Relaxed structures from a DFT study of Mg on W's site in free-standing monolayer 2H-WS2

They can include metastable forms and reference structures, such as a clean host or a free molecule. Learned potentials proposed many of the starting structures, and made any amorphous part.

A slab (MgS72W35, charge -2), relaxed in HSE06:
108
Lattice="18.9535 0 0 -9.4768 16.4142 0 0 0 19" pbc="T T F"
S 3.159 1.824 7.95
S 6.324 1.824 7.942
S 9.479 1.824 7.942
S 12.638 1.823 7.943
S -0.004 1.947 7.938
S -1.587 4.617 7.935
S 1.591 4.604 7.938
S 4.742 4.564 7.942
S 7.9 4.561 7.941
S 11.058 4.559 7.942
S 14.217 4.558 7.943
S -3.16 7.309 7.938
S 0.001 7.318 7.936
S 3.159 7.308 7.936
S 6.32 7.297 7.941
S 9.478 7.296 7.942
S 12.636 7.295 7.941
S -4.726 10.022 7.938
S -1.576 10.033 7.936
S 1.573 10.032 7.937
S 4.724 10.02 7.937
S 7.897 10.033 7.942
S 11.056 10.032 7.942
S -6.271 12.73 7.934
S 6.266 12.726 7.933
S -3.138 12.756 7.936
S -0.002 12.76 7.937
S 3.133 12.752 7.936
S -7.793 15.437 7.937
S 7.78 15.434 7.942
S -4.694 15.49 7.938
S -1.568 15.496 7.936
S 1.563 15.495 7.938
S 4.678 15.478 7.934
S 15.818 1.812 7.966
S 9.479 12.793 7.965
Mg 0.01 0.006 9.501
W 4.742 2.738 9.498
W 7.902 2.737 9.498
W 11.058 2.735 9.499
W 14.22 2.733 9.5
W -1.567 2.818 9.5
W 1.602 2.794 9.499
W -3.166 5.497 9.499
W 0 5.51 9.499
W 3.165 5.498 9.498
W 6.321 5.474 9.498
W 9.479 5.472 9.498
W 12.637 5.472 9.499
W -4.735 8.208 9.499
W -1.578 8.219 9.499
W 1.579 8.218 9.499
W 4.735 8.207 9.498
W 7.898 8.209 9.498
W 11.058 8.208 9.499
W -6.299 10.924 9.499
W -3.147 10.938 9.499
W -0.002 10.942 9.499
W 3.145 10.935 9.499
W 6.296 10.921 9.499
W 9.478 10.948 9.499
W -7.818 13.648 9.499
W 7.817 13.634 9.5
W -4.705 13.659 9.498
W -1.57 13.673 9.499
W 1.566 13.67 9.499
W 4.697 13.654 9.5
W -6.257 16.405 9.498
W -3.133 16.406 9.498
W -0.002 16.411 9.499
W 3.129 16.406 9.5
W 6.239 16.367 9.501
S 3.159 1.824 11.047
S 15.818 1.813 11.035
S 9.48 12.792 11.033
S 6.324 1.824 11.054
S 9.478 1.824 11.056
S 12.637 1.823 11.056
S -0.003 1.948 11.062
S -1.587 4.618 11.064
S 1.592 4.604 11.059
S 4.742 4.564 11.054
S 7.9 4.561 11.055
S 11.058 4.56 11.055
S 14.216 4.559 11.056
S -3.16 7.31 11.06
S 0.001 7.318 11.062
S 3.16 7.308 11.061
S 6.32 7.296 11.055
S 9.478 7.296 11.055
S 12.636 7.295 11.056
S -4.726 10.023 11.06
S -1.576 10.033 11.061
S 1.573 10.032 11.061
S 4.724 10.019 11.06
S 7.898 10.032 11.055
S 11.057 10.032 11.056
S -6.271 12.73 11.064
S 6.266 12.725 11.066
S -3.139 12.756 11.061
S -0.003 12.76 11.061
S 3.132 12.751 11.063
S -7.791 15.437 11.061
S 7.78 15.434 11.059
S -4.694 15.49 11.058
S -1.569 15.496 11.061
S 1.562 15.495 11.061
S 4.677 15.478 11.067

A slab (MgS72W35, charge +2), relaxed in rev-vdW-DF2:
108
Lattice="19.0394 0 0 -9.5197 16.4886 0 0 0 19" pbc="T T F"
S 3.154 1.821 7.942
S 6.351 1.838 7.921
S 9.52 1.837 7.918
S 12.689 1.838 7.922
S 15.885 1.821 7.942
S 0 1.966 7.922
S -1.602 4.648 7.915
S 1.602 4.647 7.915
S 4.767 4.581 7.921
S 7.936 4.582 7.922
S 11.104 4.581 7.922
S 14.272 4.581 7.922
S -3.179 7.343 7.92
S 3.179 7.344 7.92
S 6.351 7.326 7.918
S 9.52 7.326 7.922
S 12.689 7.326 7.918
S 0 7.352 7.917
S -4.749 10.064 7.92
S -1.583 10.078 7.918
S 1.583 10.079 7.918
S 4.75 10.064 7.92
S 7.936 10.07 7.922
S 11.104 10.069 7.921
S -6.295 12.777 7.915
S -3.152 12.812 7.917
S 0 12.82 7.918
S 3.152 12.812 7.918
S 6.296 12.778 7.916
S 9.52 12.847 7.942
S -7.815 15.504 7.921
S 7.816 15.506 7.922
S -4.693 15.552 7.914
S -1.57 15.57 7.92
S 1.571 15.57 7.921
S 4.693 15.552 7.916
Mg 0 0 9.496
W 6.375 0.006 9.499
W 9.52 0.006 9.5
W 12.665 0.006 9.501
W 4.757 2.746 9.499
W 7.938 2.749 9.5
W 11.102 2.749 9.5
W 14.283 2.746 9.5
W -1.584 2.844 9.5
W 1.584 2.844 9.5
W 0 5.533 9.5
W 3.192 5.517 9.5
W 6.35 5.499 9.5
W 9.52 5.496 9.5
W 12.69 5.499 9.5
W 15.847 5.518 9.5
W 4.765 8.241 9.5
W 7.932 8.24 9.5
W 11.108 8.24 9.5
W 14.274 8.241 9.5
W -1.588 8.256 9.5
W 1.588 8.256 9.5
W -3.163 10.985 9.5
W 0 10.992 9.5
W 3.164 10.985 9.5
W 6.337 10.965 9.5
W 9.52 10.996 9.5
W 12.702 10.965 9.5
W -7.848 13.695 9.5
W -4.728 13.722 9.499
W -1.576 13.736 9.5
W 1.576 13.736 9.501
W 4.728 13.722 9.501
W 7.849 13.695 9.501
W -6.264 16.438 9.5
W 6.264 16.439 9.5
S 3.155 1.821 11.058
S 6.351 1.838 11.078
S 9.52 1.837 11.081
S 12.688 1.838 11.079
S 15.885 1.821 11.059
S 0 1.965 11.077
S -1.602 4.648 11.085
S 1.602 4.647 11.085
S 4.768 4.581 11.078
S 7.936 4.581 11.077
S 11.104 4.582 11.077
S 14.272 4.581 11.079
S -3.179 7.344 11.08
S 3.179 7.343 11.08
S 6.351 7.326 11.081
S 9.52 7.325 11.077
S 12.689 7.326 11.081
S 0 7.352 11.082
S -4.749 10.064 11.079
S -1.583 10.078 11.082
S 1.583 10.078 11.082
S 4.75 10.064 11.08
S 7.936 10.069 11.079
S 11.104 10.069 11.078
S -6.295 12.777 11.084
S -3.152 12.812 11.082
S 0 12.82 11.082
S 3.152 12.812 11.083
S 6.296 12.777 11.085
S 9.52 12.847 11.058
S -7.816 15.506 11.077
S 7.819 15.506 11.077
S -4.693 15.552 11.084
S -1.57 15.57 11.08
S 1.57 15.57 11.08
S 4.694 15.553 11.086

A slab (MgS72W35, charge +1, net moment 1 μB), relaxed in rev-vdW-DF2:
108
Lattice="19.0394 0 0 -9.5197 16.4886 0 0 0 19" pbc="T T F"
S 3.173 1.831 7.933
S 6.355 1.837 7.921
S 9.521 1.837 7.92
S 12.692 1.838 7.923
S 15.888 1.811 7.945
S -0.004 1.953 7.923
S -1.599 4.644 7.915
S 1.602 4.632 7.921
S 4.768 4.585 7.921
S 7.938 4.583 7.922
S 11.106 4.581 7.923
S 14.276 4.581 7.921
S -3.177 7.342 7.92
S 3.177 7.341 7.918
S 6.351 7.327 7.92
S 9.52 7.328 7.923
S 12.69 7.327 7.92
S 0.001 7.351 7.917
S -4.75 10.066 7.92
S -1.583 10.078 7.918
S 1.581 10.076 7.918
S 4.747 10.062 7.92
S 7.938 10.074 7.924
S 11.104 10.074 7.922
S -6.296 12.78 7.915
S -3.153 12.814 7.917
S -0.003 12.82 7.918
S 3.148 12.81 7.918
S 6.289 12.774 7.914
S 9.513 12.856 7.948
S -7.829 15.506 7.923
S 4.689 15.548 7.914
S 7.8 15.494 7.918
S -4.707 15.559 7.921
S -1.573 15.57 7.918
S 1.568 15.569 7.92
W 6.375 0.003 9.499
W 9.518 0.005 9.499
W 12.662 0.001 9.499
W 11.104 2.749 9.499
W 14.287 2.748 9.499
W -1.567 2.837 9.499
W 1.6 2.813 9.499
W 4.765 2.752 9.499
W 7.938 2.751 9.499
W -0.001 5.533 9.499
W 3.19 5.52 9.499
W 6.352 5.499 9.499
W 9.522 5.497 9.499
W 12.693 5.498 9.499
W 15.85 5.517 9.499
W 4.762 8.24 9.499
W 7.933 8.243 9.499
W 11.108 8.243 9.499
W 14.277 8.243 9.499
W -1.586 8.255 9.499
W 1.587 8.253 9.499
W -3.164 10.987 9.499
W -0.001 10.992 9.499
W 3.162 10.983 9.499
W 6.333 10.965 9.5
W 9.523 10.999 9.5
W 12.703 10.968 9.499
W -7.842 13.711 9.499
W -4.728 13.721 9.499
W -1.578 13.737 9.499
W 1.573 13.735 9.499
W 4.723 13.719 9.5
W 7.836 13.69 9.501
W 6.256 16.434 9.499
W -6.281 16.469 9.5
Mg 9.514 16.484 9.5
S 3.174 1.832 11.066
S 6.355 1.837 11.076
S 9.52 1.837 11.078
S 12.692 1.838 11.075
S 15.887 1.811 11.053
S -0.004 1.953 11.076
S -1.6 4.644 11.082
S 1.602 4.633 11.077
S 4.768 4.586 11.077
S 7.938 4.583 11.076
S 11.106 4.581 11.075
S 14.276 4.581 11.077
S -3.177 7.342 11.077
S 3.177 7.341 11.079
S 6.351 7.327 11.078
S 9.521 7.327 11.075
S 12.691 7.327 11.078
S 0.001 7.351 11.081
S -4.749 10.065 11.078
S -1.583 10.078 11.079
S 1.581 10.076 11.079
S 4.747 10.061 11.079
S 7.938 10.073 11.075
S 11.105 10.073 11.077
S -6.296 12.781 11.084
S -3.153 12.814 11.081
S -0.003 12.82 11.08
S 3.148 12.81 11.08
S 6.288 12.774 11.086
S 9.513 12.856 11.053
S -7.828 15.507 11.077
S 4.689 15.548 11.085
S 7.801 15.494 11.082
S -4.706 15.559 11.077
S -1.573 15.57 11.079
S 1.568 15.569 11.079

A slab (MgS72W35, net moment 2 μB), relaxed in rev-vdW-DF2:
108
Lattice="19.0394 0 0 -9.5197 16.4886 0 0 0 19" pbc="T T F"
S 3.157 1.822 7.944
S 6.349 1.835 7.925
S 9.52 1.835 7.924
S 12.691 1.835 7.924
S 15.885 1.822 7.943
S 0.001 1.965 7.921
S -1.6 4.643 7.919
S 1.6 4.642 7.92
S 4.763 4.581 7.925
S 7.934 4.581 7.926
S 11.105 4.581 7.925
S 14.276 4.581 7.924
S -3.177 7.344 7.922
S 3.177 7.343 7.922
S 6.349 7.326 7.924
S 9.52 7.326 7.925
S 12.691 7.327 7.924
S 0 7.354 7.921
S -4.749 10.066 7.922
S -1.583 10.079 7.922
S 1.582 10.078 7.921
S 4.748 10.065 7.921
S 7.934 10.072 7.924
S 11.105 10.072 7.925
S -6.3 12.783 7.92
S -3.152 12.812 7.921
S -0.001 12.82 7.921
S 3.15 12.811 7.919
S 6.299 12.782 7.917
S 9.521 12.843 7.942
S -7.819 15.507 7.921
S 7.818 15.506 7.92
S -4.701 15.553 7.92
S -1.572 15.568 7.922
S 1.57 15.568 7.921
S 4.699 15.553 7.917
Mg 0 -0.001 9.497
W 6.375 -0.001 9.502
W 9.519 0.001 9.501
W 12.664 -0.001 9.499
W 4.758 2.747 9.501
W 7.935 2.749 9.501
W 11.105 2.748 9.5
W 14.282 2.746 9.5
W -1.582 2.832 9.499
W 1.585 2.831 9.5
W -3.187 5.521 9.501
W 0 5.537 9.501
W 3.187 5.522 9.502
W 6.348 5.497 9.501
W 9.52 5.496 9.501
W 12.692 5.497 9.501
W -4.761 8.244 9.501
W 4.761 8.244 9.501
W 7.933 8.242 9.5
W 11.107 8.242 9.501
W -1.587 8.256 9.502
W 1.587 8.256 9.502
W -6.332 10.968 9.501
W -3.164 10.986 9.502
W 0 10.992 9.501
W 3.163 10.986 9.5
W 6.331 10.967 9.499
W 9.519 10.994 9.5
W -7.86 13.702 9.5
W -4.726 13.72 9.501
W -1.577 13.735 9.501
W 1.576 13.735 9.5
W 4.724 13.72 9.499
W 7.859 13.7 9.498
W -6.277 16.445 9.501
W 6.275 16.442 9.498
S 3.157 1.822 11.058
S 6.349 1.835 11.077
S 9.52 1.835 11.078
S 12.692 1.834 11.076
S 15.885 1.82 11.055
S 0 1.963 11.076
S -1.6 4.641 11.082
S 1.599 4.641 11.082
S 4.763 4.581 11.077
S 7.935 4.581 11.077
S 11.105 4.58 11.076
S 14.276 4.579 11.076
S -3.177 7.343 11.081
S 3.177 7.344 11.081
S 6.349 7.327 11.078
S 9.52 7.327 11.076
S 12.69 7.326 11.078
S 0 7.354 11.083
S -4.749 10.066 11.081
S -1.583 10.079 11.082
S 1.583 10.079 11.081
S 4.749 10.066 11.079
S 7.934 10.073 11.076
S 11.104 10.073 11.076
S -6.301 12.783 11.082
S -3.152 12.812 11.083
S 0 12.82 11.081
S 3.152 12.812 11.081
S 6.3 12.783 11.08
S 9.52 12.844 11.056
S -7.821 15.507 11.078
S 7.818 15.506 11.076
S -4.702 15.553 11.082
S -1.572 15.568 11.081
S 1.572 15.568 11.079
S 4.7 15.553 11.08

A slab (MgS72W35, charge -1, net moment 1 μB), relaxed in rev-vdW-DF2:
108
Lattice="19.0394 0 0 -9.5197 16.4886 0 0 0 19" pbc="T T F"
S 3.146 1.819 7.949
S 6.346 1.831 7.925
S 9.52 1.832 7.925
S 12.693 1.832 7.924
S 15.894 1.82 7.947
S 0 1.984 7.917
S -1.598 4.65 7.915
S 1.599 4.649 7.915
S 4.761 4.577 7.926
S 7.933 4.579 7.926
S 11.106 4.579 7.926
S 14.279 4.577 7.925
S -3.178 7.348 7.92
S 3.178 7.347 7.921
S 6.347 7.326 7.925
S 9.52 7.325 7.925
S 12.692 7.326 7.925
S 0 7.36 7.918
S -4.751 10.07 7.921
S -1.584 10.082 7.921
S 1.584 10.082 7.921
S 4.751 10.07 7.921
S 7.932 10.07 7.926
S 11.108 10.07 7.927
S -6.315 12.791 7.928
S -3.154 12.812 7.921
S 0 12.82 7.921
S 3.154 12.812 7.92
S 6.315 12.791 7.927
S 9.52 12.822 7.932
S -7.826 15.517 7.927
S 7.827 15.518 7.927
S -4.7 15.55 7.918
S -1.573 15.566 7.923
S 1.572 15.566 7.922
S 4.701 15.55 7.917
Mg 0 0.009 9.499
W 4.756 2.742 9.5
W 7.933 2.746 9.5
W 11.107 2.746 9.5
W 14.284 2.742 9.499
W -1.583 2.845 9.498
W 1.583 2.845 9.499
W -3.184 5.526 9.498
W 0 5.544 9.498
W 3.184 5.525 9.499
W 6.346 5.495 9.5
W 9.52 5.494 9.5
W 12.694 5.495 9.499
W -4.76 8.247 9.5
W 4.76 8.248 9.5
W 7.933 8.24 9.501
W 11.106 8.24 9.501
W -1.588 8.26 9.499
W 1.588 8.26 9.499
W -6.33 10.971 9.502
W -3.165 10.987 9.501
W 0 10.994 9.501
W 3.165 10.988 9.501
W 6.33 10.971 9.501
W 9.52 10.988 9.502
W -7.9 13.698 9.502
W -4.725 13.723 9.502
W -1.577 13.733 9.501
W 1.577 13.733 9.501
W 4.725 13.723 9.501
W 7.9 13.699 9.501
W -6.283 16.426 9.501
W 6.284 16.427 9.5
W -3.146 16.485 9.501
W 0 16.486 9.501
W 3.146 16.485 9.5
S 3.145 1.821 11.051
S 6.346 1.832 11.076
S 9.52 1.833 11.076
S 12.694 1.832 11.076
S 15.894 1.821 11.05
S 0 1.985 11.08
S -1.598 4.649 11.081
S 1.598 4.649 11.082
S 4.76 4.577 11.074
S 7.933 4.579 11.074
S 11.107 4.579 11.074
S 14.28 4.577 11.073
S -3.177 7.346 11.078
S 3.177 7.347 11.078
S 6.347 7.326 11.076
S 9.52 7.324 11.076
S 12.693 7.325 11.076
S 0 7.359 11.08
S -4.75 10.069 11.081
S -1.583 10.081 11.08
S 1.583 10.081 11.08
S 4.75 10.069 11.081
S 7.932 10.069 11.076
S 11.108 10.069 11.076
S -6.315 12.791 11.076
S -3.154 12.812 11.082
S 0 12.82 11.081
S 3.154 12.812 11.082
S 6.314 12.792 11.075
S 9.52 12.822 11.072
S -7.826 15.518 11.075
S 7.827 15.519 11.073
S -4.701 15.551 11.085
S -1.573 15.567 11.08
S 1.573 15.567 11.079
S 4.701 15.551 11.084

A slab (MgS72W35, charge -2), relaxed in rev-vdW-DF2:
108
Lattice="19.0394 0 0 -9.5197 16.4886 0 0 0 19" pbc="T T F"
S 3.158 1.823 7.939
S 6.348 1.832 7.924
S 9.521 1.831 7.926
S 12.694 1.832 7.927
S 15.884 1.822 7.944
S 0 1.964 7.925
S -1.598 4.638 7.919
S 1.597 4.638 7.918
S 4.76 4.581 7.924
S 7.934 4.58 7.926
S 11.107 4.58 7.927
S 14.28 4.58 7.927
S -3.174 7.344 7.921
S 3.174 7.345 7.919
S 6.346 7.329 7.925
S 9.52 7.328 7.926
S 12.694 7.328 7.926
S 0 7.355 7.918
S -4.747 10.068 7.92
S -1.582 10.079 7.92
S 1.581 10.08 7.92
S 4.746 10.068 7.921
S 7.932 10.076 7.926
S 11.107 10.076 7.926
S -6.303 12.787 7.919
S -3.15 12.811 7.918
S 0 12.819 7.92
S 3.15 12.811 7.92
S 6.301 12.787 7.92
S 9.52 12.843 7.941
S -7.82 15.507 7.924
S 7.818 15.506 7.927
S -4.705 15.553 7.918
S -1.572 15.565 7.92
S 1.573 15.565 7.922
S 4.704 15.553 7.921
Mg -0.002 0 9.497
W 4.757 2.746 9.497
W 7.934 2.747 9.499
W 11.107 2.747 9.501
W 14.284 2.745 9.501
W -1.585 2.824 9.499
W 1.588 2.823 9.497
W -3.181 5.524 9.5
W 0 5.54 9.499
W 3.181 5.525 9.498
W 6.346 5.497 9.498
W 9.52 5.496 9.5
W 12.694 5.496 9.501
W -4.756 8.247 9.5
W 4.756 8.247 9.499
W 7.932 8.245 9.499
W 11.108 8.244 9.5
W -1.586 8.258 9.5
W 1.586 8.258 9.499
W -6.326 10.972 9.499
W -3.161 10.986 9.5
W 0 10.993 9.5
W 3.161 10.986 9.5
W 6.325 10.971 9.5
W 9.52 10.996 9.499
W -7.868 13.704 9.498
W -4.722 13.719 9.498
W -1.576 13.733 9.5
W 1.575 13.733 9.501
W 4.722 13.719 9.501
W 7.868 13.702 9.499
W 6.281 16.449 9.5
W -6.282 16.452 9.497
W -3.145 16.481 9.498
W 0 16.484 9.5
W 3.145 16.481 9.501
S 3.158 1.823 11.055
S 6.347 1.832 11.072
S 9.52 1.832 11.074
S 12.694 1.832 11.075
S 15.886 1.821 11.057
S 0.001 1.963 11.071
S -1.596 4.638 11.08
S 1.597 4.637 11.078
S 4.76 4.581 11.072
S 7.932 4.58 11.073
S 11.106 4.58 11.074
S 14.28 4.58 11.075
S -3.174 7.344 11.079
S 3.174 7.343 11.078
S 6.346 7.328 11.073
S 9.52 7.328 11.073
S 12.693 7.328 11.075
S 0 7.355 11.08
S -4.747 10.068 11.079
S -1.582 10.079 11.08
S 1.581 10.079 11.08
S 4.746 10.067 11.079
S 7.933 10.076 11.074
S 11.107 10.076 11.073
S -6.303 12.788 11.078
S -3.151 12.812 11.08
S -0.001 12.819 11.08
S 3.15 12.811 11.082
S 6.302 12.787 11.08
S 9.521 12.843 11.056
S -7.82 15.508 11.071
S 7.821 15.507 11.071
S -4.706 15.554 11.077
S -1.574 15.566 11.079
S 1.572 15.565 11.08
S 4.705 15.553 11.081
